Relaxed structures from a DFT study of CoH(PF3)3 adsorbed on Si-terminated CoSi2(111)

They can include metastable forms and reference structures, such as a clean host or a free molecule. Learned potentials proposed many of the starting structures, and made any amorphous part.

A slab (Co49F9HP3Si96), relaxed in rev-vdW-DF2 with the first 72 atoms held:
158
Lattice="13.1029 0 0 -6.5515 11.3475 0 0 0 27.5" pbc="T T F"
Si 4.368 0 6
Si 10.919 0 6
Si 1.092 1.891 6
Si 7.643 1.891 6
Si -2.184 3.783 6
Si 4.368 3.783 6
Si 1.092 5.674 6
Si 7.643 5.674 6
Si -2.184 7.565 6
Si 4.368 7.565 6
Si -5.46 9.456 6
Si 1.092 9.456 6
Co 2.184 0 6.772
Co 8.735 0 6.772
Co -1.092 1.891 6.772
Co 5.46 1.891 6.772
Co 2.184 3.783 6.772
Co 8.735 3.783 6.772
Co -1.092 5.674 6.772
Co 5.459 5.674 6.772
Co -4.368 7.565 6.772
Co 2.184 7.565 6.772
Co -1.092 9.456 6.772
Co 5.459 9.456 6.772
Si 0 0 7.544
Si 6.551 0 7.544
Si 3.276 1.891 7.544
Si 9.827 1.891 7.544
Si 0 3.783 7.544
Si 6.551 3.783 7.544
Si -3.276 5.674 7.544
Si 3.276 5.674 7.544
Si 0 7.565 7.544
Si 6.551 7.565 7.544
Si -3.276 9.456 7.544
Si 3.276 9.456 7.544
Si 2.184 0 9.088
Si 8.735 0 9.088
Si -1.092 1.891 9.088
Si 5.46 1.891 9.088
Si 2.184 3.783 9.088
Si 8.735 3.783 9.088
Si -1.092 5.674 9.088
Si 5.459 5.674 9.088
Si -4.368 7.565 9.088
Si 2.184 7.565 9.088
Si -1.092 9.456 9.088
Si 5.459 9.456 9.088
Co 0 0 9.861
Co 6.551 0 9.861
Co 3.276 1.891 9.861
Co 9.827 1.891 9.861
Co 0 3.783 9.861
Co 6.551 3.783 9.861
Co -3.276 5.674 9.861
Co 3.276 5.674 9.861
Co 0 7.565 9.861
Co 6.551 7.565 9.861
Co -3.276 9.456 9.861
Co 3.276 9.456 9.861
Si 4.368 0 10.633
Si 10.919 0 10.633
Si 1.092 1.891 10.633
Si 7.643 1.891 10.633
Si -2.184 3.783 10.633
Si 4.368 3.783 10.633
Si 1.092 5.674 10.633
Si 7.643 5.674 10.633
Si -2.184 7.565 10.633
Si 4.368 7.565 10.633
Si -5.46 9.456 10.633
Si 1.092 9.456 10.633
Si 13.1 -0.001 12.185
Si 3.265 1.888 12.189
Si 9.829 1.884 12.182
Si -0.002 3.776 12.181
Si 6.539 3.772 12.188
Si 3.271 5.667 12.186
Si 9.83 5.662 12.185
Si 0.008 7.569 12.187
Si 6.546 7.557 12.181
Si -3.273 9.453 12.18
Si 3.279 9.46 12.188
Si 0.002 11.343 12.185
Co 1.083 1.891 12.949
Co 7.647 1.882 12.941
Co 4.351 3.776 12.948
Co 1.09 5.666 12.942
Co 7.636 5.666 12.929
Co -2.18 7.566 12.929
Co 4.362 7.559 12.932
Co 7.644 9.448 12.92
Co 1.102 9.466 12.95
Co -2.182 11.346 12.931
Co 10.921 0.003 12.95
Co 10.924 3.767 12.953
Si 5.455 1.89 13.718
Si 2.167 3.779 13.747
Si 8.735 3.78 13.7
Si -1.095 5.671 13.701
Si 5.451 5.666 13.719
Si 2.183 7.567 13.72
Si 8.739 7.552 13.697
Si -1.086 9.458 13.718
Si 5.459 9.45 13.705
Si -4.368 11.344 13.703
Si 8.744 0.009 13.75
Si 12.014 1.881 13.763
Si 4.383 0.001 15.246
Si 7.616 5.671 15.242
Si -2.169 7.585 15.242
Si 4.358 7.554 15.246
Si -5.441 9.423 15.214
Si 1.09 1.887 15.264
Si 7.629 1.896 15.258
Si 10.94 3.745 15.266
Si 4.321 3.787 15.271
Si 1.093 5.689 15.26
Si 1.113 9.5 15.271
Si 4.372 11.345 15.266
Co 5.444 1.903 16.017
Co 8.725 3.779 15.985
Co -1.088 5.676 15.987
Co 5.432 5.666 16.023
Co 2.178 7.583 16.019
Co 8.737 7.558 15.997
Co 5.46 9.429 15.997
Co -1.074 9.472 16.023
Co -4.348 11.333 15.994
Co 8.775 0.063 16.075
Co 12.044 1.83 16.113
Co 2.108 3.778 16.072
Si 9.823 5.677 16.6
Si 6.615 11.234 16.629
Si 6.562 0.022 16.724
Si 3.267 1.889 16.69
Si 6.55 3.789 16.695
Si 3.246 5.674 16.723
Si -0.008 7.565 16.697
Si 6.556 7.55 16.707
Si -3.269 9.442 16.704
Si 3.28 9.459 16.695
Si 9.874 1.995 16.859
Si -0.114 3.789 16.86
H 12.351 1.291 17.7
Co -1.403 2.465 18.655
F 1.599 1.586 19.38
F 4.313 10.798 19.385
F 9.256 4.457 19.497
F -1.732 5.577 19.539
P -2.308 4.106 19.601
P 0.393 2.543 19.742
P 10.692 0.98 19.75
F 9.117 1.01 19.896
F 1.203 3.896 19.875
F -2.27 3.971 21.181
F 11.011 0.855 21.29
F 0.335 2.217 21.284

A slab (Co49F9HP3Si96), relaxed in rev-vdW-DF2 with the first 72 atoms held:
158
Lattice="13.1029 0 0 -6.5515 11.3475 0 0 0 27.5" pbc="T T F"
Si 4.368 0 6
Si 10.919 0 6
Si 1.092 1.891 6
Si 7.643 1.891 6
Si -2.184 3.783 6
Si 4.368 3.783 6
Si 1.092 5.674 6
Si 7.643 5.674 6
Si -2.184 7.565 6
Si 4.368 7.565 6
Si -5.46 9.456 6
Si 1.092 9.456 6
Co 2.184 0 6.772
Co 8.735 0 6.772
Co -1.092 1.891 6.772
Co 5.46 1.891 6.772
Co 2.184 3.783 6.772
Co 8.735 3.783 6.772
Co -1.092 5.674 6.772
Co 5.459 5.674 6.772
Co -4.368 7.565 6.772
Co 2.184 7.565 6.772
Co -1.092 9.456 6.772
Co 5.459 9.456 6.772
Si 0 0 7.544
Si 6.551 0 7.544
Si 3.276 1.891 7.544
Si 9.827 1.891 7.544
Si 0 3.783 7.544
Si 6.551 3.783 7.544
Si -3.276 5.674 7.544
Si 3.276 5.674 7.544
Si 0 7.565 7.544
Si 6.551 7.565 7.544
Si -3.276 9.456 7.544
Si 3.276 9.456 7.544
Si 2.184 0 9.088
Si 8.735 0 9.088
Si -1.092 1.891 9.088
Si 5.46 1.891 9.088
Si 2.184 3.783 9.088
Si 8.735 3.783 9.088
Si -1.092 5.674 9.088
Si 5.459 5.674 9.088
Si -4.368 7.565 9.088
Si 2.184 7.565 9.088
Si -1.092 9.456 9.088
Si 5.459 9.456 9.088
Co 0 0 9.861
Co 6.551 0 9.861
Co 3.276 1.891 9.861
Co 9.827 1.891 9.861
Co 0 3.783 9.861
Co 6.551 3.783 9.861
Co -3.276 5.674 9.861
Co 3.276 5.674 9.861
Co 0 7.565 9.861
Co 6.551 7.565 9.861
Co -3.276 9.456 9.861
Co 3.276 9.456 9.861
Si 4.368 0 10.633
Si 10.919 0 10.633
Si 1.092 1.891 10.633
Si 7.643 1.891 10.633
Si -2.184 3.783 10.633
Si 4.368 3.783 10.633
Si 1.092 5.674 10.633
Si 7.643 5.674 10.633
Si -2.184 7.565 10.633
Si 4.368 7.565 10.633
Si -5.46 9.456 10.633
Si 1.092 9.456 10.633
Si 6.551 0.009 12.187
Si 3.272 1.883 12.186
Si 9.823 1.891 12.185
Si -0.003 3.767 12.188
Si 6.553 3.787 12.188
Si 3.272 5.665 12.181
Si 9.82 5.671 12.182
Si -0.012 7.561 12.185
Si 6.552 7.562 12.185
Si -3.28 9.451 12.181
Si 3.272 9.457 12.18
Si 6.554 11.337 12.189
Co 10.916 0.001 12.931
Co 1.095 1.873 12.948
Co 7.646 1.904 12.95
Co 4.365 3.775 12.931
Co 10.91 3.781 12.942
Co 1.089 5.663 12.929
Co 4.36 7.561 12.92
Co -5.456 9.448 12.949
Co 1.09 9.46 12.929
Co -2.19 11.342 12.942
Co 7.646 5.676 12.95
Co -2.2 7.561 12.953
Si 8.733 0.006 13.719
Si -1.09 1.886 13.718
Si 5.462 1.891 13.72
Si 2.181 3.771 13.719
Si -1.094 5.671 13.701
Si 5.455 5.67 13.705
Si 2.171 7.562 13.697
Si -1.093 9.452 13.701
Si 5.457 9.454 13.704
Si -4.362 11.33 13.748
Si 8.739 3.795 13.75
Si 8.725 7.562 13.763
Si 10.912 0.013 15.246
Si 4.363 3.768 15.246
Si 1.103 5.649 15.242
Si 4.329 7.564 15.214
Si 1.101 9.478 15.242
Si 4.38 0.009 15.26
Si 1.12 1.852 15.271
Si 7.67 1.93 15.271
Si -2.173 3.772 15.259
Si 7.638 5.676 15.266
Si -2.227 7.563 15.266
Si 7.641 9.452 15.264
Co 8.74 0.023 16.023
Co -1.074 1.883 16.018
Co 5.478 1.895 16.019
Co 2.191 3.755 16.023
Co -1.09 5.663 15.986
Co 5.436 5.66 15.997
Co 2.176 7.562 15.997
Co -1.091 9.461 15.986
Co 5.437 9.465 15.995
Co 8.77 3.848 16.075
Co 8.666 7.562 16.113
Co -4.334 11.279 16.072
Si 0.005 7.562 16.6
Si 6.421 7.563 16.63
Si 3.291 1.865 16.724
Si 9.84 1.911 16.724
Si 0.006 3.784 16.694
Si 6.552 3.787 16.694
Si 3.261 5.67 16.707
Si 3.26 9.454 16.704
Si 0.004 11.339 16.697
Si 6.553 11.338 16.691
Si -3.211 5.766 16.859
Si -3.211 9.36 16.86
H 8.046 7.564 17.7
Co -3.714 7.57 18.654
F 7.167 5.37 19.383
F 7.157 9.762 19.383
F -0.799 6.39 19.509
F -0.821 8.783 19.525
P -1.84 7.577 19.6
P 8.585 5.965 19.748
P -4.522 9.176 19.744
F 9.38 4.604 19.891
F -3.735 10.541 19.878
F -1.977 7.564 21.181
F 8.322 6.181 21.288
F -4.777 8.964 21.286

A slab (Co49F9HP3Si96), relaxed in rev-vdW-DF2 with the first 72 atoms held:
158
Lattice="13.1029 0 0 -6.5515 11.3475 0 0 0 27.5" pbc="T T F"
Si 4.368 0 6
Si 10.919 0 6
Si 1.092 1.891 6
Si 7.643 1.891 6
Si -2.184 3.783 6
Si 4.368 3.783 6
Si 1.092 5.674 6
Si 7.643 5.674 6
Si -2.184 7.565 6
Si 4.368 7.565 6
Si -5.46 9.456 6
Si 1.092 9.456 6
Co 2.184 0 6.772
Co 8.735 0 6.772
Co -1.092 1.891 6.772
Co 5.46 1.891 6.772
Co 2.184 3.783 6.772
Co 8.735 3.783 6.772
Co -1.092 5.674 6.772
Co 5.459 5.674 6.772
Co -4.368 7.565 6.772
Co 2.184 7.565 6.772
Co -1.092 9.456 6.772
Co 5.459 9.456 6.772
Si 0 0 7.544
Si 6.551 0 7.544
Si 3.276 1.891 7.544
Si 9.827 1.891 7.544
Si 0 3.783 7.544
Si 6.551 3.783 7.544
Si -3.276 5.674 7.544
Si 3.276 5.674 7.544
Si 0 7.565 7.544
Si 6.551 7.565 7.544
Si -3.276 9.456 7.544
Si 3.276 9.456 7.544
Si 2.184 0 9.088
Si 8.735 0 9.088
Si -1.092 1.891 9.088
Si 5.46 1.891 9.088
Si 2.184 3.783 9.088
Si 8.735 3.783 9.088
Si -1.092 5.674 9.088
Si 5.459 5.674 9.088
Si -4.368 7.565 9.088
Si 2.184 7.565 9.088
Si -1.092 9.456 9.088
Si 5.459 9.456 9.088
Co 0 0 9.861
Co 6.551 0 9.861
Co 3.276 1.891 9.861
Co 9.827 1.891 9.861
Co 0 3.783 9.861
Co 6.551 3.783 9.861
Co -3.276 5.674 9.861
Co 3.276 5.674 9.861
Co 0 7.565 9.861
Co 6.551 7.565 9.861
Co -3.276 9.456 9.861
Co 3.276 9.456 9.861
Si 4.368 0 10.633
Si 10.919 0 10.633
Si 1.092 1.891 10.633
Si 7.643 1.891 10.633
Si -2.184 3.783 10.633
Si 4.368 3.783 10.633
Si 1.092 5.674 10.633
Si 7.643 5.674 10.633
Si -2.184 7.565 10.633
Si 4.368 7.565 10.633
Si -5.46 9.456 10.633
Si 1.092 9.456 10.633
Si 13.098 -0.001 12.185
Si 3.273 1.876 12.188
Si 9.829 1.896 12.188
Si -0.007 3.78 12.182
Si 6.547 3.774 12.181
Si -3.275 5.671 12.185
Si 3.264 5.671 12.185
Si -0.005 7.56 12.181
Si 6.548 7.566 12.18
Si -3.274 9.446 12.189
Si 3.275 9.465 12.187
Si -0.003 11.34 12.186
Co 10.922 0.013 12.95
Co 1.083 1.89 12.941
Co 7.641 1.884 12.932
Co 4.365 3.772 12.929
Co 7.636 5.67 12.92
Co -2.18 7.557 12.949
Co 4.366 7.569 12.929
Co 1.086 9.451 12.942
Co 7.641 9.457 12.931
Co -2.181 11.33 12.948
Co -2.182 3.785 12.95
Co 1.076 5.67 12.953
Si 8.738 0 13.72
Si 5.457 1.88 13.719
Si 2.182 3.781 13.7
Si 8.73 3.779 13.706
Si 5.446 5.671 13.697
Si 2.183 7.561 13.702
Si 8.732 7.562 13.703
Si -1.086 9.439 13.748
Si 5.458 9.462 13.719
Si -4.366 11.343 13.718
Si -1.088 1.904 13.75
Si -1.102 5.671 13.763
Si 7.639 1.877 15.246
Si 4.379 3.758 15.242
Si 7.605 5.673 15.214
Si 4.377 7.587 15.242
Si -5.467 9.47 15.246
Si 10.946 0.04 15.271
Si 1.103 1.881 15.259
Si 10.914 3.785 15.266
Si 1.049 5.673 15.266
Si -2.186 7.561 15.264
Si 1.104 9.465 15.26
Si -2.156 11.309 15.271
Co 8.754 0.004 16.019
Co 5.467 1.864 16.023
Co 2.186 3.772 15.985
Co 8.711 3.77 15.997
Co 5.452 5.671 15.997
Co 2.184 7.57 15.988
Co 8.713 7.574 15.994
Co 5.464 9.479 16.023
Co -4.35 11.34 16.018
Co -1.058 1.957 16.075
Co -1.161 5.671 16.113
Co -1.058 9.388 16.072
Si 3.28 5.671 16.6
Si 9.697 5.671 16.63
Si 0.013 0.02 16.724
Si 3.282 1.893 16.695
Si 9.828 1.896 16.695
Si 6.536 3.779 16.707
Si 6.536 7.564 16.704
Si -3.274 9.447 16.69
Si 3.28 9.449 16.697
Si 0.015 11.322 16.724
Si 0.066 3.875 16.857
Si 0.064 7.469 16.862
H -1.782 5.671 17.699
Co -0.439 5.69 18.655
F 10.47 3.461 19.386
F -2.702 7.849 19.382
F 2.505 4.566 19.499
F 2.423 6.957 19.535
P 1.434 5.726 19.6
P -1.221 4.073 19.748
P -1.27 7.284 19.743
F -0.408 2.723 19.89
F -0.503 8.661 19.877
F 1.298 5.695 21.181
F -1.484 4.286 21.289
F -1.523 7.069 21.285

A slab (Co49F9HP3Si96), relaxed in rev-vdW-DF2 with the first 72 atoms held:
158
Lattice="13.1029 0 0 -6.5515 11.3475 0 0 0 27.5" pbc="T T F"
Si 4.368 0 6
Si 10.919 0 6
Si 1.092 1.891 6
Si 7.643 1.891 6
Si -2.184 3.783 6
Si 4.368 3.783 6
Si 1.092 5.674 6
Si 7.643 5.674 6
Si -2.184 7.565 6
Si 4.368 7.565 6
Si -5.46 9.456 6
Si 1.092 9.456 6
Co 2.184 0 6.772
Co 8.735 0 6.772
Co -1.092 1.891 6.772
Co 5.46 1.891 6.772
Co 2.184 3.783 6.772
Co 8.735 3.783 6.772
Co -1.092 5.674 6.772
Co 5.459 5.674 6.772
Co -4.368 7.565 6.772
Co 2.184 7.565 6.772
Co -1.092 9.456 6.772
Co 5.459 9.456 6.772
Si 0 0 7.544
Si 6.551 0 7.544
Si 3.276 1.891 7.544
Si 9.827 1.891 7.544
Si 0 3.783 7.544
Si 6.551 3.783 7.544
Si -3.276 5.674 7.544
Si 3.276 5.674 7.544
Si 0 7.565 7.544
Si 6.551 7.565 7.544
Si -3.276 9.456 7.544
Si 3.276 9.456 7.544
Si 2.184 0 9.088
Si 8.735 0 9.088
Si -1.092 1.891 9.088
Si 5.46 1.891 9.088
Si 2.184 3.783 9.088
Si 8.735 3.783 9.088
Si -1.092 5.674 9.088
Si 5.459 5.674 9.088
Si -4.368 7.565 9.088
Si 2.184 7.565 9.088
Si -1.092 9.456 9.088
Si 5.459 9.456 9.088
Co 0 0 9.861
Co 6.551 0 9.861
Co 3.276 1.891 9.861
Co 9.827 1.891 9.861
Co 0 3.783 9.861
Co 6.551 3.783 9.861
Co -3.276 5.674 9.861
Co 3.276 5.674 9.861
Co 0 7.565 9.861
Co 6.551 7.565 9.861
Co -3.276 9.456 9.861
Co 3.276 9.456 9.861
Si 4.368 0 10.633
Si 10.919 0 10.633
Si 1.092 1.891 10.633
Si 7.643 1.891 10.633
Si -2.184 3.783 10.633
Si 4.368 3.783 10.633
Si 1.092 5.674 10.633
Si 7.643 5.674 10.633
Si -2.184 7.565 10.633
Si 4.368 7.565 10.633
Si -5.46 9.456 10.633
Si 1.092 9.456 10.633
Si 0.002 0.005 12.188
Si 3.269 1.889 12.182
Si 9.823 1.883 12.181
Si 0 3.78 12.185
Si 6.54 3.78 12.185
Si 3.271 5.67 12.181
Si 9.824 5.675 12.18
Si 0.002 7.555 12.189
Si 6.551 7.575 12.187
Si 3.272 9.449 12.186
Si -3.28 9.456 12.185
Si -0.003 11.332 12.188
Co 4.358 -0.001 12.941
Co 7.641 1.882 12.929
Co 10.912 3.78 12.92
Co 1.096 5.666 12.948
Co 7.642 5.678 12.929
Co -2.186 7.566 12.931
Co 4.362 7.56 12.942
Co 1.095 9.439 12.948
Co 4.365 11.34 12.932
Co 1.094 1.895 12.95
Co 4.352 3.779 12.953
Co -5.456 9.47 12.95
Si 5.458 1.89 13.7
Si 12.006 1.888 13.706
Si 8.722 3.78 13.697
Si -1.095 5.672 13.704
Si 5.459 5.67 13.701
Si 2.189 7.549 13.747
Si -4.369 7.571 13.719
Si -1.09 9.452 13.718
Si 5.462 9.457 13.72
Si 2.181 11.337 13.719
Si 2.188 0.013 13.75
Si 2.174 3.781 13.763
Si 7.655 1.867 15.242
Si 10.881 3.782 15.214
Si 7.653 5.697 15.242
Si -2.191 7.58 15.246
Si 4.363 11.334 15.246
Si 1.087 1.895 15.266
Si 4.325 3.782 15.266
Si 1.089 5.671 15.264
Si 4.38 7.575 15.261
Si 1.119 9.419 15.27
Si -5.432 9.497 15.272
Si -2.173 11.338 15.258
Co 5.462 1.881 15.986
Co 11.988 1.879 15.997
Co 8.728 3.781 15.997
Co -1.114 5.684 15.994
Co 5.46 5.679 15.987
Co -4.363 7.589 16.023
Co -1.074 9.45 16.017
Co 5.478 9.461 16.019
Co 2.191 11.321 16.023
Co 2.218 0.067 16.076
Co 2.115 3.781 16.113
Co 2.218 7.498 16.071
Si -0.13 3.781 16.63
Si 6.556 3.781 16.599
Si 0.001 0.006 16.695
Si 6.558 0.003 16.695
Si 9.812 1.889 16.707
Si 9.812 5.673 16.704
Si 0.002 7.557 16.69
Si 6.556 7.558 16.697
Si 3.291 9.432 16.723
Si -3.262 9.477 16.724
Si 3.342 1.986 16.859
Si 3.339 5.58 16.86
H 1.495 3.785 17.7
Co 2.837 3.808 18.655
F 0.643 1.579 19.384
F 0.579 5.971 19.383
F 5.78 2.679 19.5
F 5.702 5.072 19.534
P 4.711 3.842 19.6
P 2.011 5.404 19.742
P 2.054 2.193 19.75
F 2.866 0.844 19.898
F 2.78 6.78 19.872
F 4.575 3.813 21.181
F 1.784 2.409 21.29
F 1.762 5.192 21.285
